Relaxed surfaces of Ni2ScSbO6 (R3)

Miller indices refer to the conventional cell with roughly a = 5.2 Å, c = 14.2 Å. A slab's termination, or an adsorbate's site, needn't be the most stable one. Unless it was free, the lattice is the bulk crystal's, which may come from another functional.

A (11-23) slab (10 Ni, 30 O, 5 Sb and 5 Sc atoms, net moment 1.7 μB), relaxed in r2SCAN+rVV10+U with the first 15 atoms held:
50
Lattice="5.5417 0 0 2.4037 8.6109 0 0 0 25.9902" pbc="T T F"
O 4.261 6.409 10.921
O 2.66 0.875 11.018
Ni 0.739 1.341 11.763
Sb 2.699 6.981 11.968
O 6.41 7.489 12.665
O 4.721 1.95 12.915
Ni 3.453 3.677 12.86
O 5.43 4.501 12.919
Sc 3.144 0.669 13.142
O 3.567 8.352 13.077
O 1.857 2.439 13.18
O 2.66 5.516 13.277
Ni 6.281 5.982 14.022
Sb 5.837 3.011 14.227
O 4.007 3.519 14.924
Sb 5.077 6.383 7.503
O 3.287 6.868 8.137
O 1.402 1.396 8.408
O 2.135 3.825 8.437
Ni 5.906 3.037 8.549
O 4.363 1.859 8.646
O 6.003 7.673 8.612
O 5.021 4.789 8.732
Sc 7.866 8.603 8.703
Ni 3.06 5.272 9.484
Sb 2.728 2.314 9.643
O 0.893 2.871 10.482
Ni 5.841 7.645 10.632
O 7.116 5.929 10.66
O 7.832 8.482 10.671
O 3.565 3.703 10.793
Sc 5.52 4.65 10.918
Ni 3.499 8.303 15.108
O 2.997 0.579 15.221
O 4.74 6.633 15.177
O 6.717 4.383 15.306
Sc 3.157 5.324 15.378
O 7.422 7.117 15.367
O 5.791 1.506 15.484
Ni 3.835 2.182 16.446
Sb 5.922 7.691 16.504
O 2.819 5.186 17.323
O 4.1 8.082 17.349
O 2.201 2.662 17.431
Ni 1.194 4.258 17.36
Sc 0.705 1.381 17.493
O 4.383 0.43 17.578
O 5.268 3.155 17.668
O 5.843 6.059 17.69
Ni 4.013 6.287 18.111

A (2-1-16) slab (12 Ni, 36 O, 6 Sb and 6 Sc atoms), relaxed in r2SCAN+rVV10+U with the first 20 atoms held:
60
Lattice="7.5731 0 0 -3.5179 8.2188 0 0 0 24.2322" pbc="T T F"
O 2.455 5.982 10.914
O 4.957 0.358 10.993
Sc -1.754 4.111 11.046
O 3.781 3.313 11.067
Sb 1.975 4.087 11.115
Ni 0.541 6.715 11.429
O -1.318 7.537 11.391
Ni 4.285 6.697 11.479
O 1.155 2.297 11.583
O 0.116 4.733 11.586
O 5.973 2.626 12.646
O 4.957 5.22 12.725
Sb 5.493 0.73 12.847
Sc 1.763 0.755 12.778
O 3.781 8.175 12.799
O 2.2 4.18 13.123
Ni 0.23 3.34 13.211
Ni 4.059 3.358 13.161
O 3.634 1.376 13.318
O 1.155 7.16 13.315
O 0.338 2.038 7.382
O -1.065 4.459 7.415
O -2.113 7.055 7.576
O 4.155 3.244 7.706
Sc 2.246 2.504 7.813
Sb 6.089 2.614 7.764
Ni 4.546 5.316 7.853
O 2.545 5.847 7.903
O 5.298 0.866 8.063
Ni 0.683 5.198 8.081
Sc 2.337 7.351 9.147
O 2.486 1.117 9.188
O 1.412 3.665 9.24
O 0.27 6.685 9.31
Sb -1.588 7.374 9.357
O 6.256 2.655 9.708
Ni 0.513 1.787 9.802
Ni 4.326 1.768 9.816
O 5.164 5.586 9.824
O -3.424 8.089 9.868
O 0.938 1.895 14.424
O -1.588 7.49 14.355
O -0.284 4.752 14.493
Sb -2.053 5.602 14.6
Sc 1.677 5.705 14.595
O 5.755 0.822 14.871
O 4.64 3.748 15.003
O 3.635 6.224 15.049
Ni -3.46 8.215 14.957
Ni 0.2 8.182 15.088
Sc 5.361 2.267 16.129
O 0.795 6.617 16.094
Sb 1.42 2.163 16.31
O 3.361 1.652 16.381
O 1.928 4.095 16.388
Ni 3.735 4.841 16.48
Ni -0.046 4.902 16.583
O -1.972 5.476 16.58
O 0.743 0.469 16.768
O -0.41 2.951 16.813

A (01-15) slab (10 Ni, 30 O, 5 Sb and 5 Sc atoms), relaxed in r2SCAN+rVV10+U with the first 20 atoms held:
50
Lattice="5.1615 0 0 2.5808 8.794 0 0 0 26.9564" pbc="T T F"
O 6.981 7.153 11.232
Ni 5.162 3.69 11.63
Sb 5.162 0.186 11.651
O 0.973 1.893 11.696
O 4.395 5.609 12.2
O 3.443 0.8 12.382
Sc 2.581 2.739 12.916
O 1.529 4.491 12.901
Ni 2.581 6.23 12.875
O 3.326 8.166 13.277
O 4.4 3.366 13.607
Sb 5.162 5.193 14.026
Ni 5.162 8.698 14.005
O 6.135 6.9 14.071
O 1.814 1.822 14.575
O 3.443 5.807 14.757
Ni 5.162 2.443 15.25
O 4.109 0.704 15.276
Sc 2.581 7.746 15.291
O 5.907 4.379 15.652
O 1.617 4.576 7.349
O 4.162 3.5 7.894
Ni 5.174 5.228 8.077
O 5.895 6.908 8.659
O 1.878 2.109 8.834
Sb 2.548 4.006 8.889
Sc 5.126 2.375 9.15
O 3.507 5.726 9.248
Ni 2.458 7.407 9.297
O 4.411 0.593 9.819
O 5.953 4.361 9.932
Sc 5.129 6.552 10.436
Ni 2.595 1.227 10.451
O 4.091 8.311 10.525
O 3.485 3.108 10.654
O 4.37 8.394 16.064
Sb 2.587 1.405 16.404
Ni 2.613 4.918 16.392
O 3.569 3.124 16.46
O 6.936 6.829 16.929
O 0.844 2.03 17.195
Sc 5.25 4.049 17.542
O 4.108 5.686 17.761
Ni 5.142 7.549 17.87
O 3.317 0.707 18.05
O 1.826 4.522 18.326
Ni 5.147 0.774 18.428
Sb 2.455 6.386 18.749
O 3.509 8.045 18.889
O 6.045 6.971 19.587

A (11-20) slab (8 Ni, 24 O, 4 Sb and 4 Sc atoms), relaxed in r2SCAN+rVV10+U with the first 16 atoms held:
40
Lattice="5.5417 0 0 0.7343 7.5375 0 0 0 24.6677" pbc="T T F"
O 2.292 3.428 10.316
O 0.869 5.66 10.321
Ni 0.005 0.003 11.083
Sc 2.41 1.537 11.083
Ni 5.856 3.735 11.083
Sb 2.699 5.256 11.083
O 2.66 7.074 11.828
O 0.429 1.885 11.946
O 4.261 4.565 12.056
O 1.583 4.541 12.612
O 3.272 1.892 12.902
O 5.43 7.197 12.897
Sb 5.103 1.487 13.664
Ni 3.143 3.772 13.664
Sc 5.548 5.306 13.664
Ni 3.453 7.504 13.664
O 1.609 4.539 7.516
O 3.255 1.871 7.766
O 5.396 7.203 7.765
Sc 5.737 5.271 8.428
Ni 3.001 3.731 8.456
Sb 4.973 1.432 8.559
Ni 3.487 7.493 8.552
O 5.04 3.297 9.172
O 3.563 5.65 9.349
O 1.104 0.812 9.407
O 3.968 0.738 10.107
O 5.056 3.322 14.368
O 3.554 5.658 14.441
O 1.138 0.777 14.598
O 3.984 0.78 15.202
O 2.225 3.459 15.513
O 0.822 5.627 15.635
Ni 0.033 0.053 16.237
Sb 2.768 5.292 16.175
Sc 2.243 1.534 16.251
Ni 5.644 3.646 16.265
O 2.617 7.06 16.94
O 0.46 1.871 16.971
O 4.119 4.485 17.201

A (02-21) slab (10 Ni, 30 O, 5 Sb and 5 Sc atoms), relaxed in r2SCAN+rVV10+U with the first 18 atoms held:
50
Lattice="5.1615 0 0 -2.5808 9.4626 0 0 0 25.702" pbc="T T F"
O 0.973 5.727 10.82
Sc 2.581 7.202 10.987
O -0.762 8.134 10.969
O 3.326 0.879 11.552
Ni 0 1.776 11.631
O 1.529 3.26 11.864
Sb 0 4.569 12.076
O 3.443 5.523 12.095
Ni 0 8.764 12.745
O 1.814 7.847 12.769
O 0.973 0.643 13.027
Sc 2.581 2.119 13.194
O -0.762 3.051 13.176
O 0.745 5.258 13.759
Ni 2.581 6.156 13.838
O -1.052 7.64 14.071
O 3.443 0.44 14.302
Sb 2.581 8.949 14.283
O 4 4.108 7.32
O 1.178 6.342 7.496
Sb 2.521 5.123 7.887
O -0.795 8.577 8.368
Ni -2.517 9.35 8.516
O 3.729 1.226 8.587
Sc -0.25 2.887 8.766
O 1.629 3.716 8.828
Ni 0.046 6.898 9.273
O 3.408 5.924 9.402
O 1.515 8.3 9.673
Sb 2.587 0.196 9.833
O 0.887 1.211 9.823
O -0.819 3.455 10.564
Ni 2.549 4.382 10.615
Ni -0.011 3.728 14.938
O 1.787 2.79 14.958
O 3.519 4.996 15.254
Sc -0.044 6.53 15.439
O 1.814 7.453 15.39
O 0.856 0.14 15.945
Ni 2.705 0.953 16.134
O 4.113 2.54 16.171
Sb 2.545 3.791 16.555
O 0.857 4.85 16.57
Ni 2.678 8.054 17.082
O -0.831 7.093 17.172
Sc 0.003 1.447 17.376
O 1.369 9.413 17.543
O 1.849 2.208 17.552
Ni -0.372 5.47 17.967
O 3.326 4.418 18.193

A (11-20) slab (12 Ni, 36 O, 6 Sb and 6 Sc atoms), relaxed in r2SCAN+rVV10+U with the first 24 atoms held:
60
Lattice="5.5417 0 0 0.7343 7.5375 0 0 0 29.8292" pbc="T T F"
O 2.66 7.074 11.828
O 0.429 1.885 11.946
O 4.261 4.565 12.056
O 1.583 4.541 12.612
O 3.272 1.892 12.902
O 5.43 7.197 12.897
Sb 5.103 1.487 13.664
Ni 3.143 3.772 13.664
Sc 5.548 5.306 13.664
Ni 3.453 7.504 13.664
O 5.064 3.306 14.409
O 3.567 5.653 14.526
O 1.123 0.797 14.637
O 3.987 0.772 15.192
O 2.292 3.428 15.478
O 0.869 5.66 15.483
Ni 0.005 0.003 16.245
Sc 2.41 1.537 16.245
Ni 5.856 3.735 16.245
Sb 2.699 5.256 16.245
O 2.66 7.074 16.99
O 0.429 1.885 17.107
O 4.261 4.565 17.218
O 1.583 4.541 17.773
O 1.609 4.537 7.522
O 3.255 1.863 7.782
O 5.397 7.205 7.782
Sc 5.738 5.275 8.428
Ni 2.998 3.717 8.455
Sb 4.965 1.425 8.597
Ni 3.483 7.505 8.565
O 5.04 3.302 9.173
O 3.572 5.65 9.33
O 1.1 0.805 9.426
O 3.956 0.735 10.141
O 2.306 3.418 10.333
O 0.88 5.649 10.336
Sc 2.369 1.556 11.123
Ni 5.856 3.755 11.06
Sb 2.721 5.256 11.053
Ni 0.748 7.502 11.11
O 3.273 1.885 18.061
O 5.451 7.182 18.066
Sb 5.098 1.48 18.829
Ni 3.135 3.759 18.812
Ni 3.477 7.511 18.8
Sc 5.579 5.298 18.869
O 5.053 3.317 19.536
O 3.562 5.657 19.597
O 1.147 0.774 19.754
O 3.993 0.774 20.366
O 2.229 3.458 20.672
O 0.833 5.623 20.814
Sb 2.786 5.288 21.334
Ni 0.047 0.05 21.402
Sc 2.252 1.528 21.404
Ni 5.653 3.634 21.434
O 0.471 1.862 22.137
O 2.632 7.055 22.101
O 4.128 4.474 22.365

A (02-21) slab (16 Ni, 48 O, 8 Sb and 8 Sc atoms), relaxed in r2SCAN+rVV10+U with the first 30 atoms held:
80
Lattice="5.1615 0 0 -2.5808 9.4626 0 0 0 32.3234" pbc="T T F"
O 0.973 0.643 13.027
Sc 2.581 2.119 13.194
O -0.762 3.051 13.176
O 0.745 5.258 13.759
Ni 2.581 6.156 13.838
O -1.052 7.64 14.071
O 3.443 0.44 14.302
Sb 2.581 8.949 14.283
O 1.814 2.764 14.976
Ni 0 3.681 14.952
O 3.554 5.023 15.235
Sc 0 6.498 15.401
O 1.819 7.431 15.383
O 0.745 0.175 15.966
Ni 2.581 1.072 16.045
O 4.109 2.556 16.279
Sb 2.581 3.865 16.49
O 0.863 4.819 16.509
O -0.767 7.144 17.183
Ni 2.581 8.06 17.159
O 0.973 9.402 17.442
Sc 0 1.415 17.608
O 1.819 2.347 17.59
O 3.326 4.554 18.174
Ni 0 5.452 18.252
O 1.529 6.936 18.486
Sb 0 8.245 18.697
O -1.718 9.199 18.716
O 4.395 2.06 19.39
Ni 2.581 2.977 19.366
O 4.025 4.112 7.33
O 1.207 6.345 7.502
Sb 2.547 5.125 7.901
O -0.767 8.554 8.358
Ni -2.495 9.323 8.511
O 3.757 1.21 8.56
Sc -0.232 2.881 8.768
O 1.647 3.712 8.828
Ni 0.077 6.886 9.274
O 3.427 5.917 9.424
O 1.544 8.286 9.693
Sb 2.613 0.189 9.806
O 0.909 1.203 9.799
O -0.82 3.452 10.564
Ni 2.54 4.363 10.619
O 0.974 5.715 10.807
Sc 2.636 7.199 11.031
O -0.754 8.16 10.964
O 3.332 0.886 11.514
Ni 0.008 1.759 11.605
O 1.494 3.242 11.869
Sb -0.004 4.575 12.087
O 3.43 5.498 12.116
Ni 0.001 8.773 12.731
O 1.814 7.847 12.768
O 0.984 4.32 19.64
O -0.768 6.729 19.786
Sc 2.565 5.815 19.876
O 0.723 8.95 20.381
Ni -0.01 0.336 20.484
O 1.524 1.839 20.664
Sb 0.015 3.149 20.879
O 3.469 4.112 20.937
O 1.765 6.473 21.608
Ni -0.03 7.41 21.561
O -1.651 8.665 21.893
O 4.4 1.661 22.006
Sc 2.538 0.749 22.055
O 0.868 3.804 22.551
Ni 2.719 4.613 22.773
O -1.059 6.219 22.803
Sb 2.536 7.468 23.202
O 0.848 8.527 23.2
Ni 0.101 2.265 23.693
O 1.754 1.31 23.788
Sc 0.018 5.113 23.977
O 3.958 3.623 24.164
O 1.854 5.876 24.194
Ni -0.379 9.153 24.594
O -1.848 8.111 24.833
